Relaxed structures: Rb2TaSBr5

In Rb2TaSBr5, every Br atom was replaced by Cl or I. Each began in the structure of Rb2TaSBr5, and the atoms and the lattice relaxed within its symmetry.

Rb2TaSBr5 (I4mm), relaxed in OFR2 (VASP):
{"group": "I4mm", "cell": {"a": 7.252, "c": 10.592}, "sites": [["Br", "2a", 0, 0, 0.4844], ["Br", "8c", 0.247, 0.247, 0.2511], ["Rb", "4b", 0, 0.5, 0.4997], ["S", "2a", 0, 0, 0.0163], ["Ta", "2a", 0, 0, 0.2238]]}

Rb2TaSCl5 (I4mm), relaxed in OFR2 (VASP):
{"group": "I4mm", "cell": {"a": 6.908, "c": 10.198}, "sites": [["Cl", "2a", 0, 0, 0.4807], ["Cl", "8c", 0.2434, 0.2434, 0.2526], ["Rb", "4b", 0, 0.5, 0.4993], ["S", "2a", 0, 0, 0.0111], ["Ta", "2a", 0, 0, 0.2274]]}

Rb2TaSCl5 (I4mm), relaxed in rev-vdW-DF2 (CP2K):
{"group": "I4mm", "cell": {"a": 6.979, "c": 10.28}, "sites": [["Cl", "2a", 0, 0, 0.4802], ["Cl", "8c", 0.2425, 0.2425, 0.2522], ["Rb", "4b", 0, 0.5, 0.4993], ["S", "2a", 0, 0, 0.0124], ["Ta", "2a", 0, 0, 0.2281]]}

Rb2TaSI5 (I4mm), unstable to distortion according to a learned potential, relaxed in PBEsol (our DFT code):
{"group": "I4mm", "cell": {"a": 7.823, "c": 11.269}, "sites": [["I", "2a", 0, 0, 0.4859], ["I", "8c", 0.249, 0.249, 0.2489], ["Rb", "4b", 0, 0.5, 0.0011], ["S", "2a", 0, 0, 0.0251], ["Ta", "2a", 0, 0, 0.2193]]}

Rb2TaSI5 (I4mm), unstable to distortion according to a learned potential, relaxed in r2SCAN (our DFT code):
{"group": "I4mm", "cell": {"a": 8.015, "c": 11.461}, "sites": [["I", "2a", 0, 0, 0.4853], ["I", "8c", 0.2453, 0.2453, 0.2482], ["Rb", "4b", 0, 0.5, 0.0004], ["S", "2a", 0, 0, 0.0295], ["Ta", "2a", 0, 0, 0.2198]]}

Rb2TaSI5 (I4mm), unstable to distortion according to a learned potential, relaxed in OFR2 (VASP):
{"group": "I4mm", "cell": {"a": 7.85, "c": 11.182}, "sites": [["I", "2a", 0, 0, 0.4878], ["I", "8c", 0.2484, 0.2484, 0.2491], ["Rb", "4b", 0, 0.5, 0.0007], ["S", "2a", 0, 0, 0.0237], ["Ta", "2a", 0, 0, 0.2192]]}

Rb2TaSI5 (I4mm), unstable to distortion according to a learned potential, relaxed in rev-vdW-DF2 (CP2K):
{"group": "I4mm", "cell": {"a": 7.962, "c": 11.272}, "sites": [["I", "2a", 0, 0, 0.4877], ["I", "8c", 0.2484, 0.2484, 0.2486], ["Rb", "4b", 0, 0.5, 0.5], ["S", "2a", 0, 0, 0.0255], ["Ta", "2a", 0, 0, 0.2206]]}

Rb2TaSI5 (I4mm), held on the lattice of Rb2TaSBr5, relaxed in HSE06 (our DFT code):
{"group": "I4mm", "cell": {"a": 7.47, "c": 11.02}, "sites": [["I", "2a", 0, 0, 0.488], ["I", "8c", 0.2439, 0.2439, 0.7512], ["Rb", "4b", 0, 0.5, 0.0012], ["S", "2a", 0, 0, 0.0177], ["Ta", "2a", 0, 0, 0.2154]]}

Rb2TaSI5 (I4mm), held on the lattice of Rb2TaSBr5, relaxed in PBEsol (our DFT code):
{"group": "I4mm", "cell": {"a": 7.26, "c": 10.689}, "sites": [["I", "2a", 0, 0, 0.492], ["I", "8c", 0.2401, 0.2401, 0.7531], ["Rb", "4b", 0, 0.5, 0.0025], ["S", "2a", 0, 0, 0.0067], ["Ta", "2a", 0, 0, 0.2121]]}

Rb2TaSI5 (I4mm), held on the lattice of Rb2TaSBr5, relaxed in r2SCAN (our DFT code):
{"group": "I4mm", "cell": {"a": 7.379, "c": 10.827}, "sites": [["I", "2a", 0, 0, 0.4917], ["I", "8c", 0.2422, 0.2422, 0.7522], ["Rb", "4b", 0, 0.5, 0.0017], ["S", "2a", 0, 0, 0.0111], ["Ta", "2a", 0, 0, 0.2132]]}

Rb2TaSI5 (I4mm), held on the lattice of Rb2TaSBr5, relaxed in OFR2 (VASP):
{"group": "I4mm", "cell": {"a": 7.252, "c": 10.592}, "sites": [["I", "2a", 0, 0, 0.4933], ["I", "8c", 0.2403, 0.2403, 0.7532], ["Rb", "4b", 0, 0.5, 0.0025], ["S", "2a", 0, 0, 0.0051], ["Ta", "2a", 0, 0, 0.212]]}

Rb2TaSI5 (I4mm), held on the lattice of Rb2TaSBr5, relaxed in rev-vdW-DF2 (CP2K):
{"group": "I4mm", "cell": {"a": 7.317, "c": 10.671}, "sites": [["I", "2a", 0, 0, 0.4928], ["I", "8c", 0.2402, 0.2402, 0.753], ["Rb", "4b", 0, 0.5, 0.0024], ["S", "2a", 0, 0, 0.006], ["Ta", "2a", 0, 0, 0.2126]]}
